Relaxed structures: P6/mmm ThIr5(10-10) on P63/mmc Ru(10-10)

1 cell of ThIr5(10-10) on 2 of Ru(10-10), with [0001] along [0001]; the film is strained by +2.2% and −1.5% in the plane and −0.7% along its normal. The learned potential PET-MAD placed the film on the substrate, for up to three pairs of terminations. DFT then relaxed up to 6 Å on each side of the interface, with the rest of the substrate held and the rest of the film rigid, and the same atoms of each slab alone.

The interface (15 Ir, 20 Ru and 3 Th atoms), relaxed in r2SCAN+rVV10:
38
Lattice="0 4.2669 0 -5.3983 0 0 0 0 38.4" pbc="T T F"
Ru -5.397 3.196 7.465
Ru -2.698 3.196 7.465
Ru -4.047 1.063 8.127
Ru -1.348 1.063 8.127
Ru -4.05 3.199 9.651
Ru -1.35 3.199 9.651
Ru -2.699 1.065 10.42
Ru 0 1.065 10.42
Ru -2.7 3.2 12.005
Ru -0.001 3.2 12.005
Ru -4.049 1.07 12.763
Ru -1.35 1.07 12.763
Ru -4.047 3.209 14.344
Ru -1.348 3.209 14.352
Ru -5.394 1.079 15.098
Ru -2.7 1.079 15.097
Ru -2.718 3.215 16.646
Ru -5.375 3.217 16.65
Ru -4.043 1.083 17.413
Ru -1.347 1.086 17.373
Ir -4.045 3.228 19.032
Ir -1.348 3.225 18.964
Ir -2.689 1.093 19.79
Ir -0.004 1.095 19.789
Ir -4.037 1.201 21.953
Th -1.242 3.304 21.954
Ir -3.914 3.334 23.297
Ir -2.443 1.204 24.043
Ir -5.141 1.2 24.398
Ir -1.199 3.333 24.982
Th -3.921 3.346 26.436
Ir -1.422 1.199 26.479
Ir -1.23 3.331 27.887
Ir -5.145 1.202 28.587
Ir -2.464 1.198 28.925
Ir -3.862 3.33 29.593
Th -1.103 3.341 30.697
Ir -4.192 1.195 31.017

The strained slab of P6/mmm ThIr5(10-10) alone (15 Ir and 3 Th atoms), relaxed in r2SCAN+rVV10:
18
Lattice="0 4.2669 0 -5.3983 0 0 0 0 25.6" pbc="T T F"
Ir -1.253 2.888 6.904
Ir -3.939 2.903 7.218
Ir -5.318 0.769 7.532
Ir -2.551 0.763 7.543
Ir -3.944 1.474 9.609
Th -1.166 3.347 9.69
Ir -3.849 3.58 11.05
Ir -2.392 1.42 11.725
Ir -5.09 1.415 12.08
Ir -1.148 3.549 12.664
Th -3.871 3.561 14.118
Ir -1.372 1.414 14.161
Ir -1.179 3.547 15.569
Ir -5.094 1.418 16.268
Ir -2.414 1.413 16.607
Ir -3.812 3.546 17.275
Th -1.053 3.557 18.379
Ir -4.141 1.411 18.698

The interface (15 Ir, 20 Ru and 3 Th atoms), relaxed in r2SCAN+rVV10:
38
Lattice="0 4.2669 0 -5.3983 0 0 0 0 38.4" pbc="T T F"
Ru -5.397 3.196 7.323
Ru -2.698 3.196 7.323
Ru -4.047 1.063 7.984
Ru -1.348 1.063 7.984
Ru -4.05 3.199 9.508
Ru -1.35 3.199 9.508
Ru -2.699 1.065 10.277
Ru 0 1.065 10.277
Ru -2.7 3.2 11.862
Ru -0.001 3.2 11.862
Ru -4.049 1.067 12.62
Ru -1.351 1.066 12.62
Ru -4.063 3.2 14.207
Ru -1.34 3.2 14.208
Ru -2.7 1.068 14.904
Ru -0.001 1.066 14.94
Ru -2.702 3.201 16.479
Ru -0.002 3.202 16.532
Ru -4 1.068 17.254
Ru -1.411 1.069 17.253
Ir -0.017 1.082 19.301
Th -2.692 3.21 19.488
Ir -5.387 3.217 20.664
Ir -4.023 1.087 21.619
Ir -1.307 1.085 21.684
Ir -2.656 3.216 22.419
Ir -2.77 1.079 23.919
Th -5.317 3.211 23.863
Ir -2.583 3.215 25.42
Ir -1.132 1.085 26.009
Ir -3.83 1.081 26.364
Ir -5.299 3.249 26.985
Th -2.597 2.912 28.358
Ir -0.022 1.151 28.462
Ir -4.008 0.352 30.479
Ir -1.409 0.356 30.518
Ir -0.013 2.503 30.774
Ir -2.729 2.49 31.174

The strained slab of P6/mmm ThIr5(10-10) alone (15 Ir and 3 Th atoms), relaxed in r2SCAN+rVV10:
18
Lattice="0 4.2669 0 -5.3983 0 0 0 0 25.6" pbc="T T F"
Ir -0.036 1.146 6.823
Th -2.473 3.276 7.188
Ir -5.184 3.279 8.249
Ir -3.898 1.144 9.06
Ir -1.161 1.145 9.192
Ir -2.519 3.278 9.959
Ir -2.648 1.144 11.398
Th -5.191 3.276 11.474
Ir -2.491 3.28 12.939
Ir -1.04 1.151 13.528
Ir -3.738 1.147 13.884
Ir -5.206 3.314 14.505
Th -2.505 2.978 15.877
Ir -5.328 1.217 15.982
Ir -3.916 0.417 17.999
Ir -1.316 0.422 18.037
Ir -5.319 2.569 18.294
Ir -2.637 2.556 18.694
